Relaxed structures from a DFT study of gaseous InFBr2; name: dibromofluoroindium

They can include metastable forms and fragments. An ion may have rearranged or come apart. Learned potentials proposed many of the starting structures.

The neutral form of InFBr2 (2 Br, 1 F and 1 In atoms, singlet), relaxed in ωB97X-D3(BJ):
4
pbc="F F F"
In -0.016 -0.003 -0.062
F -0.463 -0.097 -1.939
Br 1.737 1.523 0.566
Br -1.257 -1.423 1.435

The cation of InFBr2 (2 Br, 1 F and 1 In atoms, charge +1, doublet), relaxed in ωB97X-D3(BJ):
4
pbc="F F F"
In -0.131 -0.025 -0.497
F -0.572 -0.117 -2.316
Br 1.375 1.11 1.096
Br -0.672 -0.968 1.717

The anion of InFBr2 (2 Br, 1 F and 1 In atoms, charge -1, doublet), relaxed in ωB97X-D3(BJ):
4
pbc="F F F"
In -0.482 0.469 -0.02
F -0.398 -0.16 -1.931
Br 1.884 1.307 0.555
Br -1.004 -1.616 1.397
